Relaxed structures: I4/mmm La2BiO2(101) on Fm-3m HfO2(111)

3 cells of La2BiO2(101) on 8 of HfO2(111), with [13-1] along [2-31]; the film is strained by +1.4% and −3.1% in the plane and +0.9% along its normal. The learned potential PET-MAD placed the film on the substrate, for up to three pairs of terminations. DFT then relaxed up to 6 Å on each side of the interface, with the rest of the substrate held and the rest of the film rigid, and the same atoms of each slab alone.

The interface (9 Bi, 56 Hf, 18 La and 130 O atoms), relaxed in r2SCAN+rVV10:
213
Lattice="-1.7812 9.2553 0 -8.9059 -3.0851 0 0 0 44.8" pbc="T T F"
O -8.904 -1.029 7.035
O -5.342 -1.029 7.035
O -7.123 2.056 7.035
O -3.56 2.056 7.035
O -8.904 5.141 7.035
O -5.342 5.141 7.035
O -1.779 5.141 7.035
O -3.56 8.227 7.035
Hf -7.128 -0.006 7.834
Hf -3.565 -0.006 7.834
Hf -8.909 3.079 7.834
Hf -5.346 3.079 7.834
Hf -1.784 3.079 7.834
Hf -7.128 6.164 7.834
Hf -3.565 6.164 7.834
Hf -1.784 9.249 7.834
O -7.124 -2.058 8.566
O -8.905 1.027 8.566
O -5.343 1.027 8.566
O -1.78 1.027 8.566
O -7.124 4.112 8.566
O -3.561 4.112 8.566
O -5.343 7.197 8.566
O -1.78 7.197 8.566
O -7.125 -0.002 9.968
O -3.562 -0.002 9.968
O -8.906 3.083 9.968
O -5.343 3.083 9.968
O -1.781 3.083 9.968
O -7.125 6.169 9.968
O -3.562 6.168 9.968
O -1.781 9.254 9.968
Hf -7.131 -2.059 10.71
Hf -8.912 1.026 10.71
Hf -5.35 1.026 10.71
Hf -1.787 1.026 10.71
Hf -7.131 4.111 10.71
Hf -3.568 4.111 10.71
Hf -5.35 7.197 10.71
Hf -1.787 7.197 10.71
O -8.906 -1.03 11.437
O -5.344 -1.03 11.437
O -7.125 2.055 11.437
O -3.563 2.055 11.437
O -8.906 5.14 11.437
O -5.344 5.14 11.437
O -1.781 5.14 11.437
O -3.563 8.225 11.437
O -7.125 -2.057 12.905
O -8.906 1.028 12.905
O -5.343 1.028 12.905
O -1.781 1.028 12.905
O -7.125 4.114 12.905
O -3.562 4.114 12.905
O -5.343 7.199 12.905
O -1.781 7.199 12.905
Hf -8.906 -1.028 13.632
Hf -5.343 -1.028 13.632
Hf -7.125 2.057 13.632
Hf -3.562 2.057 13.632
Hf -8.906 5.142 13.632
Hf -5.343 5.142 13.632
Hf -1.781 5.142 13.632
Hf -3.562 8.227 13.632
O -7.125 0 14.359
O -3.562 0 14.359
O 0 0 14.359
O -8.906 3.085 14.359
O -5.343 3.085 14.359
O -1.781 3.085 14.359
O -7.125 6.17 14.359
O -3.562 6.17 14.359
O -8.906 -1.028 15.813
O -5.343 -1.028 15.813
O -7.125 2.057 15.813
O -3.562 2.057 15.813
O -8.906 5.142 15.813
O -5.343 5.142 15.813
O -1.781 5.142 15.813
O -3.562 8.227 15.813
Hf -7.125 0 16.541
Hf -3.562 0 16.541
Hf 0 0 16.541
Hf -8.906 3.085 16.541
Hf -5.343 3.085 16.541
Hf -1.781 3.085 16.541
Hf -7.125 6.17 16.541
Hf -3.562 6.17 16.541
O -7.125 -2.057 17.268
O -8.906 1.028 17.268
O -5.343 1.028 17.268
O -1.781 1.028 17.268
O -7.125 4.114 17.268
O -3.562 4.114 17.268
O -5.343 7.199 17.268
O -1.781 7.199 17.268
O -7.125 0 18.722
O -3.562 0 18.722
O 0 0 18.722
O -8.906 3.085 18.722
O -5.343 3.085 18.722
O -1.781 3.085 18.722
O -7.125 6.17 18.722
O -3.562 6.17 18.722
Hf -7.125 -2.057 19.449
Hf -8.906 1.028 19.449
Hf -5.343 1.028 19.449
Hf -1.781 1.028 19.449
Hf -7.125 4.114 19.449
Hf -3.562 4.114 19.449
Hf -5.343 7.199 19.449
Hf -1.781 7.199 19.449
O -8.906 -1.028 20.177
O -5.343 -1.028 20.177
O -7.125 2.057 20.177
O -3.562 2.057 20.177
O -8.906 5.142 20.177
O -5.343 5.142 20.177
O -1.781 5.142 20.177
O -3.562 8.227 20.177
O -8.92 0.997 21.648
O -3.569 4.096 21.645
O -5.374 7.152 21.576
O -1.737 7.218 21.574
O -7.193 -2.084 21.713
O -5.325 1.044 21.668
O -1.741 1.131 21.651
O -7.146 4.1 21.711
Hf -8.931 5.128 22.345
Hf -3.572 8.201 22.28
Hf -8.905 -1.009 22.375
Hf -5.267 -1 22.404
Hf -7.143 2.048 22.37
Hf -5.287 5.172 22.401
Hf -1.863 5.175 22.375
Hf -3.523 1.994 22.473
O -3.457 -0.097 23.006
O -3.554 6.267 23.031
O -7.085 0.037 23.116
O -9.026 3.012 23.135
O -7.075 6.214 23.118
O -5.28 3.045 23.153
O -1.945 9.139 23.203
O -1.845 3.248 23.285
O -8.871 -1.038 24.441
O -8.898 5.127 24.41
O -5.285 -0.933 24.544
O -7.191 2.148 24.506
O -3.459 1.809 24.623
O -5.28 5.114 24.552
O -1.944 5.407 24.899
Hf -7.165 0.044 25.213
Hf -8.97 3.122 25.248
Hf -5.379 3.081 25.208
Hf -7.174 6.165 25.209
O -3.549 8.185 25.238
Hf -8.809 -3.038 25.294
Hf -1.783 3.056 25.401
Hf -3.69 -0.131 25.668
Hf -3.743 6.119 25.762
O -7.059 -1.972 26.017
O -8.927 1.002 26.018
O -5.492 1.111 26.096
O -7.107 4.188 26.106
O -5.672 7.016 26.242
O -3.679 3.791 26.254
O -1.31 1.297 26.391
O -9.951 4.601 26.557
O -3.57 0.01 27.64
O -3.264 6.403 27.58
O -7.162 2.094 28.162
La -1.296 -0.376 28.346
La -4.909 1.921 28.489
La -8.278 3.991 28.488
La -8.164 0.466 29.548
La -6.336 7.588 29.603
O -9.477 2.473 29.716
La -2.924 5.39 29.692
O -5.764 0.304 29.794
O -4.03 7.578 29.913
Bi -9.494 6.355 30.6
Bi -2.297 2.126 30.65
Bi -5.926 4.283 30.805
O -7.859 0.972 31.744
O -4.304 -1.116 31.776
O -2.499 6.1 31.825
La -5.508 0.889 32.215
La -9.089 2.968 32.212
La -3.716 8.118 32.236
La -8.757 -0.602 33.425
La -3.414 4.54 33.425
La -6.976 6.596 33.425
O -6.412 -0.663 33.681
O -1.068 4.479 33.681
O -4.631 6.536 33.681
Bi -2.95 1.222 34.893
Bi -6.512 3.279 34.893
Bi -10.075 5.336 34.893
O -8.45 -0.075 35.684
O -3.106 5.067 35.684
O -6.668 7.124 35.684
La -6.084 -0.084 35.992
La -9.646 1.972 35.992
La -4.303 7.114 35.992
La -9.1 -1.197 37.606
La -3.757 3.945 37.606
La -7.319 6.002 37.606
O -6.83 -1.378 37.742
O -1.486 3.764 37.742
O -5.049 5.821 37.742
Bi -3.338 0.565 37.822
Bi -6.9 2.621 37.822
Bi -1.557 7.763 37.822

The strained slab of I4/mmm La2BiO2(101) alone (9 Bi, 18 La and 18 O atoms), relaxed in r2SCAN+rVV10:
45
Lattice="-1.7812 9.2553 0 -8.9059 -3.0851 0 0 0 23.04" pbc="T T F"
O -3.644 -0.028 6.565
O -7.204 2.027 6.565
O -1.861 7.171 6.567
La -1.363 -0.19 6.968
La -4.925 1.864 6.968
La -8.486 3.921 6.968
La -4.505 -1.522 8.259
La -8.068 0.534 8.259
La -2.724 5.677 8.258
O -5.727 0.475 8.502
O -9.291 2.53 8.5
O -3.947 7.672 8.5
Bi -2.278 2.32 9.202
Bi -5.853 4.384 9.202
Bi -9.409 6.436 9.206
O -4.186 -0.968 10.452
O -7.747 1.088 10.452
O -2.406 6.227 10.451
La -5.404 1.035 10.876
La -8.966 3.093 10.875
La -3.622 8.235 10.875
La -8.653 -0.473 12.075
La -3.31 4.669 12.075
La -6.872 6.726 12.075
O -6.307 -0.533 12.33
O -0.964 4.609 12.33
O -4.526 6.665 12.33
Bi -2.846 1.352 13.543
Bi -6.408 3.409 13.543
Bi -9.97 5.465 13.543
O -8.345 0.055 14.334
O -3.002 5.197 14.334
O -6.564 7.253 14.334
La -5.98 0.045 14.642
La -9.542 2.102 14.642
La -4.199 7.244 14.642
La -8.996 -1.067 16.256
La -3.652 4.075 16.256
La -7.215 6.131 16.256
O -6.726 -1.248 16.391
O -1.382 3.893 16.391
O -4.944 5.95 16.391
Bi -3.234 0.694 16.471
Bi -6.796 2.751 16.471
Bi -10.358 4.808 16.471

The interface (9 Bi, 56 Hf, 18 La and 130 O atoms), relaxed in r2SCAN+rVV10:
213
Lattice="-1.7812 9.2553 0 -8.9059 -3.0851 0 0 0 46.08" pbc="T T F"
O -8.904 -1.029 7.131
O -5.342 -1.029 7.131
O -7.123 2.056 7.131
O -3.56 2.056 7.131
O -8.904 5.141 7.131
O -5.342 5.141 7.131
O -1.779 5.141 7.131
O -3.56 8.227 7.131
Hf -7.128 -0.006 7.929
Hf -3.565 -0.006 7.929
Hf -8.909 3.079 7.929
Hf -5.346 3.079 7.929
Hf -1.784 3.079 7.929
Hf -7.128 6.164 7.929
Hf -3.565 6.164 7.929
Hf -1.784 9.249 7.929
O -7.124 -2.058 8.662
O -8.905 1.027 8.662
O -5.343 1.027 8.662
O -1.78 1.027 8.662
O -7.124 4.112 8.662
O -3.561 4.112 8.662
O -5.343 7.197 8.662
O -1.78 7.197 8.662
O -7.125 -0.002 10.063
O -3.562 -0.002 10.063
O -8.906 3.083 10.063
O -5.343 3.083 10.063
O -1.781 3.083 10.063
O -7.125 6.169 10.063
O -3.562 6.168 10.063
O -1.781 9.254 10.063
Hf -7.131 -2.059 10.805
Hf -8.912 1.026 10.805
Hf -5.35 1.026 10.805
Hf -1.787 1.026 10.805
Hf -7.131 4.111 10.805
Hf -3.568 4.111 10.805
Hf -5.35 7.197 10.805
Hf -1.787 7.197 10.805
O -8.906 -1.03 11.533
O -5.344 -1.03 11.533
O -7.125 2.055 11.533
O -3.563 2.055 11.533
O -8.906 5.14 11.533
O -5.344 5.14 11.533
O -1.781 5.14 11.533
O -3.563 8.225 11.533
O -7.125 -2.057 13
O -8.906 1.028 13
O -5.343 1.028 13
O -1.781 1.028 13
O -7.125 4.114 13
O -3.562 4.114 13
O -5.343 7.199 13
O -1.781 7.199 13
Hf -8.906 -1.028 13.728
Hf -5.343 -1.028 13.728
Hf -7.125 2.057 13.728
Hf -3.562 2.057 13.728
Hf -8.906 5.142 13.728
Hf -5.343 5.142 13.728
Hf -1.781 5.142 13.728
Hf -3.562 8.227 13.728
O -7.125 0 14.455
O -3.562 0 14.455
O 0 0 14.455
O -8.906 3.085 14.455
O -5.343 3.085 14.455
O -1.781 3.085 14.455
O -7.125 6.17 14.455
O -3.562 6.17 14.455
O -8.906 -1.028 15.909
O -5.343 -1.028 15.909
O -7.125 2.057 15.909
O -3.562 2.057 15.909
O -8.906 5.142 15.909
O -5.343 5.142 15.909
O -1.781 5.142 15.909
O -3.562 8.227 15.909
Hf -7.125 0 16.636
Hf -3.562 0 16.636
Hf 0 0 16.636
Hf -8.906 3.085 16.636
Hf -5.343 3.085 16.636
Hf -1.781 3.085 16.636
Hf -7.125 6.17 16.636
Hf -3.562 6.17 16.636
O -7.125 -2.057 17.363
O -8.906 1.028 17.363
O -5.343 1.028 17.363
O -1.781 1.028 17.363
O -7.125 4.114 17.363
O -3.562 4.114 17.363
O -5.343 7.199 17.363
O -1.781 7.199 17.363
O -7.125 0 18.818
O -3.562 0 18.818
O 0 0 18.818
O -8.906 3.085 18.818
O -5.343 3.085 18.818
O -1.781 3.085 18.818
O -7.125 6.17 18.818
O -3.562 6.17 18.818
Hf -7.125 -2.057 19.545
Hf -8.906 1.028 19.545
Hf -5.343 1.028 19.545
Hf -1.781 1.028 19.545
Hf -7.125 4.114 19.545
Hf -3.562 4.114 19.545
Hf -5.343 7.199 19.545
Hf -1.781 7.199 19.545
O -8.906 -1.028 20.272
O -5.343 -1.028 20.272
O -7.125 2.057 20.272
O -3.562 2.057 20.272
O -8.906 5.142 20.272
O -5.343 5.142 20.272
O -1.781 5.142 20.272
O -3.562 8.227 20.272
O -8.948 1.029 21.677
O -5.307 1.002 21.744
O -1.8 1.082 21.731
O -7.145 4.176 21.73
O -5.405 7.173 21.741
O -7.081 -2.074 21.769
O -3.541 4.1 21.766
O -1.719 7.158 21.802
Hf -8.926 -1.01 22.423
Hf -7.072 2.049 22.413
Hf -3.568 2.063 22.444
Hf -5.318 -1.025 22.513
Hf -5.355 5.121 22.539
Hf -8.896 5.153 22.494
Hf -1.771 5.151 22.508
Hf -3.585 8.202 22.462
O -0.019 0.016 23.124
O -3.513 -0.032 23.175
O -7.214 0.054 23.162
O -8.718 2.949 23.246
O -5.397 3.083 23.179
O -3.634 6.149 23.197
O -1.734 3.159 23.296
O -7.139 6.205 23.402
O -3.592 2.058 24.52
O -3.535 8.201 24.539
O -8.888 -1.089 24.579
O -5.388 -0.705 24.629
O -9.067 4.961 24.62
O -1.74 5.461 24.642
O -5.339 5.042 24.731
O -6.929 1.965 24.852
Hf -7.257 -0.123 25.279
Hf -8.728 2.963 25.321
Hf -1.808 9.188 25.258
Hf -3.541 0.004 25.363
Hf -1.767 3.028 25.394
Hf -3.552 6.22 25.404
Hf -5.176 3.026 25.463
Hf -7.094 6.088 25.527
O -7.094 -2.109 25.977
O -3.386 4.104 26.041
O -5.426 7.233 26.008
O -8.955 0.978 26.054
O -1.775 1.043 26.051
O -7.258 4.135 26.289
O -2.178 7.488 26.429
O -4.781 1.218 26.501
Bi -4.26 4.66 28.725
O -2.911 -0.616 28.774
Bi -8.399 6.954 28.842
La -2.411 8.288 28.784
La -4.111 1.335 28.911
O -6.392 1.694 28.948
O -9.748 3.491 28.893
Bi -0.81 2.509 28.955
La -7.511 3.639 29.132
La -5.372 7.423 30.603
La -7.063 0.396 30.712
La -1.642 5.36 30.664
O -4.689 0.269 30.944
O -2.961 7.394 30.877
O -8.217 2.429 31.05
Bi -4.835 4.133 31.801
Bi -8.495 6.238 31.847
Bi -1.251 2.016 31.89
O -4.972 8.041 32.916
O -6.699 0.931 33.022
O -1.376 6.016 32.973
La -2.62 8.004 33.1
La -4.352 0.84 33.162
La -7.913 2.959 33.247
La -7.608 -0.644 34.447
La -2.264 4.498 34.447
La -5.827 6.555 34.447
O -5.255 -0.687 34.85
O -8.817 1.37 34.85
O -3.474 6.511 34.85
Bi -1.842 1.107 36.153
Bi -5.404 3.164 36.153
Bi -8.967 5.221 36.153
O -7.289 -0.093 36.801
O -1.945 5.049 36.801
O -5.508 7.106 36.801
La -4.949 -0.152 37.056
La -8.511 1.905 37.056
La -3.168 7.046 37.056
La -8.089 -1.473 38.332
La -2.746 3.669 38.332
La -6.308 5.725 38.332
O -5.803 -1.637 38.745
O -9.366 0.42 38.745
O -4.022 5.561 38.745

The strained slab of I4/mmm La2BiO2(101) alone (9 Bi, 18 La and 18 O atoms), relaxed in r2SCAN+rVV10:
45
Lattice="-1.7812 9.2553 0 -8.9059 -3.0851 0 0 0 24" pbc="T T F"
Bi -4.294 5.047 7.044
Bi -6.546 -2.073 7.086
Bi -9.335 -0.463 7.085
La -2.329 8.453 7.068
O -2.775 -0.299 7.151
O -9.684 3.691 7.151
O -6.101 1.92 7.272
La -3.839 1.701 7.422
La -7.42 3.77 7.423
La -1.556 5.526 8.923
La -5.25 7.657 8.923
La -6.863 0.6 9.016
O -2.806 7.625 9.157
O -4.514 0.527 9.294
O -8.1 2.598 9.294
Bi -1.087 2.213 10.091
Bi -4.708 4.331 10.086
Bi -8.353 6.409 10.092
O -3.045 -1.002 11.224
O -1.252 6.19 11.224
O -6.555 1.133 11.318
La -2.474 8.202 11.396
La -4.194 1.06 11.527
La -7.798 3.141 11.527
La -7.477 -0.46 12.725
La -2.133 4.681 12.725
La -5.696 6.738 12.725
O -5.124 -0.504 13.128
O -8.686 1.553 13.128
O -3.343 6.695 13.128
Bi -1.711 1.291 14.431
Bi -5.274 3.348 14.431
Bi -8.836 5.404 14.431
O -7.158 0.091 15.079
O -1.815 5.233 15.079
O -5.377 7.29 15.079
La -4.818 0.031 15.335
La -8.381 2.088 15.335
La -3.037 7.23 15.335
La -7.958 -1.29 16.61
La -2.615 3.852 16.61
La -6.177 5.909 16.61
O -5.673 -1.454 17.023
O -9.235 0.603 17.023
O -3.891 5.745 17.023
